Relaxed point defects in SbSiTe3 (R-3)

Each is one defect in a periodic cell, named by the atoms that it adds and removes. Nearby atoms may have rearranged, and its site needn't be the most stable one. Unless it was free, the lattice is the bulk crystal's, which may come from another functional.

Te in place of one Si atom (Sb10Si9Te31, charge -2), loosely relaxed in r2SCAN+rVV10:
50
Lattice="0 -8.3187 -7.2121 10.8063 -6.239 0 -3.6021 -10.3983 7.2121" pbc="T T T"
Te 1.197 -10.068 -5.481
Te 8.365 -14.526 -5.445
Te 4.739 -12.495 -5.431
Si 7.146 -16.598 -4.665
Si 3.564 -10.394 -4.621
Sb 3.478 -14.693 -3.694
Sb -0.091 -12.309 -3.67
Sb 3.592 -6.27 -3.585
Sb 7.144 -12.474 -3.5
Sb 7.267 -8.357 -3.438
Sb -0.068 -8.235 -3.382
Si 7.111 -16.63 -2.353
Si -0.002 -4.127 -2.363
Si 3.542 -10.447 -2.325
Te -1.059 -14.644 -1.985
Te 5.784 -14.559 -1.686
Te 2.292 -12.524 -1.692
Te 2.428 -16.816 -1.616
Te 9.717 -8.254 -1.562
Te 6.022 -6.241 -1.565
Te 2.421 -4.209 -1.612
Te 6.094 -18.753 -1.535
Te 9.56 -12.362 -1.452
Te 5.941 -10.427 -1.481
Te -1.333 -10.221 -1.454
Te 2.381 -8.345 -1.524
Te 1.127 -5.238 1.317
Te 8.163 -14.58 1.508
Te 4.648 -16.765 1.623
Te 1.16 -14.726 1.627
Te -2.374 -12.575 1.556
Te 4.767 -12.611 1.626
Te 8.311 -10.304 1.616
Te 4.807 -20.813 1.723
Te -2.426 -16.632 1.703
Te 1.402 -10.94 1.689
Te 4.776 -8.338 1.671
Te 1.254 -18.815 1.77
Te 0.967 -8.067 1.9
Si 7.204 -20.799 2.534
Si 3.561 -14.655 2.469
Sb 7.195 -16.545 3.33
Sb 7.231 -12.618 3.381
Sb -0.011 -12.595 3.536
Sb 3.622 -10.603 3.662
Si 0.233 -8.317 4.338
Si 3.63 -14.613 4.778
Te -1.141 -10.258 5.175
Te 6.049 -14.604 5.508
Te 2.418 -12.568 5.626

Te in place of one Si atom (Sb10Si9Te31, charge -4), relaxed in r2SCAN+rVV10:
50
Lattice="0 -8.3187 -7.2121 10.8063 -6.239 0 -3.6021 -10.3983 7.2121" pbc="T T T"
Te 1.233 -9.913 -5.664
Te 4.617 -12.598 -5.552
Te 8.316 -14.686 -5.46
Si 3.578 -10.404 -4.845
Si 7.131 -16.697 -4.508
Sb 7.026 -12.53 -3.666
Sb 3.392 -14.885 -3.512
Sb -0.117 -12.368 -3.513
Sb -0.107 -8.287 -3.392
Si 3.551 -10.451 -2.541
Si -0.057 -4.217 -2.5
Si 7.166 -16.592 -2.201
Te -0.967 -14.646 -1.952
Te 5.954 -6.306 -1.756
Te 2.386 -4.399 -1.814
Te 2.249 -16.862 -1.744
Te 5.928 -10.421 -1.682
Te 2.444 -8.345 -1.721
Te 5.947 -14.483 -1.554
Te 2.342 -12.45 -1.636
Te 9.468 -12.416 -1.586
Te 9.589 -8.44 -1.568
Te 6.101 -18.717 -1.438
Te -1.27 -10.153 -1.328
Te 1.025 -4.697 1.137
Te 1.319 -18.844 1.538
Te 1.237 -14.629 1.546
Te 4.791 -20.833 1.56
Te 4.765 -16.701 1.59
Te -2.5 -16.637 1.557
Te 4.828 -12.596 1.634
Te -2.365 -12.512 1.617
Te 1.359 -7.365 1.627
Te 8.249 -10.439 1.806
Te 4.788 -8.393 1.772
Te 8.523 -14.618 1.931
Te 1.199 -10.572 1.898
Si 7.174 -20.786 2.4
Si 3.626 -14.626 2.416
Sb -0.035 -16.679 3.351
Sb 3.66 -18.748 3.545
Sb 0 -12.523 3.59
Sb 7.292 -16.624 3.65
Sb 7.315 -12.589 3.694
Sb 3.559 -10.549 3.727
Si -0.031 -8.6 3.687
Si 3.633 -14.67 4.728
Te -1.174 -10.464 5.431
Te 2.43 -12.644 5.628
Te 5.996 -14.726 5.678

Te in place of one Si atom (Sb10Si9Te31, charge -1, atomic moments summing to 0.6 μB), relaxed in r2SCAN+rVV10:
50
Lattice="0 -8.3187 -7.2121 10.8063 -6.239 0 -3.6021 -10.3983 7.2121" pbc="T T T"
Te 4.863 -12.382 -5.475
Te 1.221 -10.136 -5.51
Te 8.377 -14.537 -5.427
Si 7.133 -16.604 -4.681
Si 3.598 -10.353 -4.634
Sb 3.577 -14.477 -3.703
Sb -0.072 -12.32 -3.65
Sb 3.595 -6.268 -3.536
Sb 7.193 -12.464 -3.441
Sb -0.029 -8.271 -3.414
Sb 7.264 -8.342 -3.444
Si 7.125 -16.639 -2.369
Si 3.584 -10.428 -2.335
Si 0.028 -4.122 -2.345
Te -1.1 -14.658 -1.982
Te 2.382 -16.693 -1.805
Te 2.344 -12.517 -1.69
Te 5.856 -14.566 -1.641
Te 9.707 -8.262 -1.553
Te 6.029 -6.221 -1.557
Te 2.431 -4.174 -1.554
Te 6.046 -18.738 -1.546
Te 9.612 -12.39 -1.467
Te 5.971 -10.413 -1.471
Te -1.309 -10.292 -1.487
Te 2.396 -8.36 -1.5
Te 8.008 -14.546 1.5
Te 1.291 -5.508 1.542
Te 4.644 -16.768 1.625
Te 1.157 -14.747 1.649
Te -2.377 -12.578 1.575
Te 4.75 -12.601 1.61
Te 1.413 -11.015 1.633
Te 8.327 -10.315 1.62
Te 4.753 -8.311 1.637
Te -2.415 -16.645 1.721
Te 0.534 -8.304 1.716
Te 4.817 -20.82 1.759
Te 1.252 -18.741 1.779
Si 3.563 -14.65 2.47
Si 7.22 -20.808 2.554
Sb 7.173 -16.579 3.384
Sb 7.182 -12.56 3.451
Sb -0.007 -12.615 3.567
Sb 3.628 -10.528 3.623
Si 0.136 -8.319 4.254
Si 3.619 -14.586 4.778
Te -1.141 -10.271 5.193
Te 6.038 -14.595 5.523
Te 2.42 -12.518 5.599

Te in place of one Si atom (Sb10Si9Te31, charge -3, atomic moments summing to 0.6 μB), relaxed in r2SCAN+rVV10:
50
Lattice="0 -8.3187 -7.2121 10.8063 -6.239 0 -3.6021 -10.3983 7.2121" pbc="T T T"
Te 1.236 -9.927 -5.685
Te 8.326 -14.675 -5.467
Te 4.619 -12.597 -5.546
Si 3.564 -10.409 -4.828
Si 7.144 -16.686 -4.516
Sb 7.039 -12.512 -3.685
Sb 3.448 -14.868 -3.511
Sb -0.112 -12.367 -3.497
Sb -0.109 -8.276 -3.405
Si 3.549 -10.45 -2.523
Si -0.066 -4.217 -2.502
Si 7.164 -16.593 -2.211
Te -0.934 -14.711 -2.028
Te 2.231 -16.87 -1.771
Te 2.37 -4.376 -1.795
Te 5.935 -10.416 -1.684
Te 2.441 -8.339 -1.709
Te 5.959 -6.304 -1.749
Te 5.919 -14.492 -1.576
Te 2.347 -12.455 -1.615
Te 9.468 -12.423 -1.586
Te 9.607 -8.425 -1.567
Te 6.104 -18.727 -1.454
Te -1.278 -10.149 -1.332
Te 1.027 -4.733 1.157
Te 4.781 -20.833 1.556
Te 1.302 -18.834 1.576
Te 4.766 -16.688 1.584
Te -2.493 -16.641 1.563
Te 1.233 -14.606 1.564
Te 4.826 -12.578 1.621
Te -2.365 -12.529 1.61
Te 1.34 -7.395 1.668
Te 8.261 -10.426 1.797
Te 4.799 -8.397 1.776
Te 8.534 -14.632 1.945
Te 1.191 -10.562 1.938
Si 7.167 -20.797 2.398
Si 3.629 -14.611 2.423
Sb -0.034 -16.685 3.38
Sb 3.651 -18.748 3.563
Sb 7.248 -16.642 3.639
Sb -0.009 -12.568 3.598
Sb 7.292 -12.582 3.662
Sb 3.583 -10.567 3.743
Si -0.03 -8.611 3.664
Si 3.631 -14.664 4.736
Te -1.152 -10.377 5.378
Te 2.419 -12.644 5.641
Te 5.999 -14.716 5.664

Te in place of one Sb atom (Sb19Si20Te61, charge +1), relaxed in r2SCAN+rVV10:
100
Lattice="-7.2042 12.478 0 3.6021 -2.0797 14.4241 10.8063 10.3983 -7.2121" pbc="T T T"
Te 8.41 10.39 -5.574
Te 8.409 14.568 -5.575
Te 4.797 16.641 -5.562
Te 4.812 20.811 -5.557
Si 7.202 8.302 -4.773
Si 3.589 14.564 -4.765
Sb 3.581 10.394 -3.613
Te 10.801 10.399 -3.632
Sb 7.161 12.497 -3.619
Sb -0.019 16.623 -3.623
Sb 7.214 16.64 -3.615
Sb 3.593 18.668 -3.612
Si 7.184 8.333 -2.473
Si 3.599 14.543 -2.465
Te 6.018 6.25 -1.661
Te 2.391 8.32 -1.663
Te 9.594 8.343 -1.68
Te -1.197 10.387 -1.651
Te 5.997 10.396 -1.654
Te 2.396 12.476 -1.658
Te 9.618 12.469 -1.676
Te 5.999 14.546 -1.669
Te -1.212 14.559 -1.663
Te 2.407 16.62 -1.657
Te 6.005 18.7 -1.653
Te 2.407 4.144 -1.645
Te 1.186 2.09 1.65
Te -2.422 8.34 1.637
Te 1.2 14.564 1.647
Te 8.404 14.562 1.64
Te 4.793 20.808 1.648
Te 4.812 4.157 1.669
Te 1.202 6.235 1.65
Te 8.402 6.236 1.656
Te 4.802 8.329 1.654
Te 1.207 10.393 1.662
Te 8.412 10.394 1.652
Te -2.396 12.488 1.655
Te 4.799 12.474 1.655
Te 4.811 16.631 1.657
Si 7.207 16.634 2.448
Si -0.013 4.176 2.451
Si -3.587 10.418 2.455
Si 3.603 10.401 2.459
Si 10.801 10.399 2.459
Si 0.009 16.635 2.458
Sb 3.641 2.104 3.623
Sb 3.61 6.254 3.617
Sb -0.002 8.323 3.608
Sb 7.205 8.325 3.614
Sb 0.019 12.475 3.605
Sb 7.207 12.48 3.603
Sb 3.609 14.556 3.61
Sb 3.608 18.716 3.61
Si 7.208 16.627 4.75
Si 0.018 4.163 4.752
Si 7.212 4.167 4.759
Si -3.609 10.374 4.756
Si 3.602 10.395 4.759
Si 10.807 10.4 4.76
Te 2.375 -0.028 5.553
Te 2.4 4.168 5.573
Te -1.203 6.21 5.568
Te 6.008 6.231 5.571
Te 2.394 8.323 5.555
Te 9.619 8.323 5.572
Te -1.224 10.402 5.564
Te 5.993 10.399 5.559
Te 2.404 12.463 5.57
Te 9.612 12.47 5.566
Te -1.193 14.563 5.559
Te 6.009 14.554 5.556
Te 2.397 16.634 5.564
Te 6.016 18.698 5.555
Te 8.416 6.24 8.85
Te 4.796 16.637 8.844
Te 1.184 2.086 8.876
Te 4.798 4.171 8.86
Te 1.203 6.237 8.863
Te -2.408 8.314 8.861
Te 4.793 8.316 8.859
Te 1.189 10.405 8.854
Te 8.395 10.416 8.85
Te -2.402 12.476 8.858
Te 4.805 12.473 8.853
Te 1.194 14.552 8.859
Si 3.595 6.24 9.663
Si -0.007 12.476 9.657
Sb 3.595 2.08 10.815
Sb -0.002 4.164 10.828
Sb 7.197 4.16 10.812
Sb -0.004 8.317 10.813
Sb -3.602 10.394 10.816
Sb 3.59 10.39 10.812
Si 3.598 6.237 11.964
Si -0.003 12.474 11.959
Te 2.394 0.002 12.766
Te 2.404 4.162 12.768
Te -1.216 6.251 12.787
Te -1.196 10.401 12.763
